Relaxed surfaces of CuRuO4 (Cmmm)

Miller indices refer to the conventional cell with roughly a = 6.6 Å, b = 6.3 Å, c = 3.0 Å. A slab's termination, or an adsorbate's site, needn't be the most stable one. Unless it was free, the lattice is the bulk crystal's, which may come from another functional.

A (100) slab (8 Cu, 32 O and 8 Ru atoms), relaxed in r2SCAN:
48
Lattice="6.1617 0 0 3.0808 6.2145 0 0 0 26.3417" pbc="T T F"
O 3.081 6.16 7.181
O 6.162 6.159 7.181
O 4.621 4.193 8.243
O 7.702 4.193 8.243
O 1.54 1.737 8.321
O 4.621 1.737 8.321
Ru 4.621 6.039 8.314
Ru 7.702 6.039 8.314
Cu 3.081 2.929 8.466
Cu 6.162 2.93 8.466
O 3.081 6.094 9.562
O 6.162 6.094 9.562
O 3.081 3.088 10.44
O 6.162 3.088 10.44
O 1.54 1.227 11.525
O 4.621 1.227 11.525
Cu 3.081 6.143 11.513
Cu 6.162 6.143 11.513
O 4.621 4.867 11.587
O 7.702 4.867 11.587
Ru 1.54 3.04 11.655
Ru 4.621 3.04 11.655
O 3.081 3.033 12.883
O 6.162 3.033 12.883
O 3.081 6.189 13.459
O 6.162 6.189 13.459
Ru 4.621 6.181 14.687
Ru 7.702 6.181 14.687
O 1.54 1.78 14.816
O 4.621 1.78 14.816
Cu 3.081 3.079 14.829
Cu 6.162 3.079 14.828
O 4.621 4.355 14.755
O 7.702 4.355 14.755
O 3.081 6.134 15.901
O 6.162 6.134 15.901
O 3.081 3.128 16.78
O 6.162 3.128 16.78
Cu 3.081 0.078 17.876
Cu 6.162 0.078 17.876
O 1.54 1.271 18.021
O 4.621 1.271 18.021
Ru 4.621 3.183 18.027
Ru 7.702 3.183 18.027
O 4.621 5.029 18.099
O 7.702 5.029 18.099
O 3.081 3.063 19.16
O 6.162 3.062 19.161
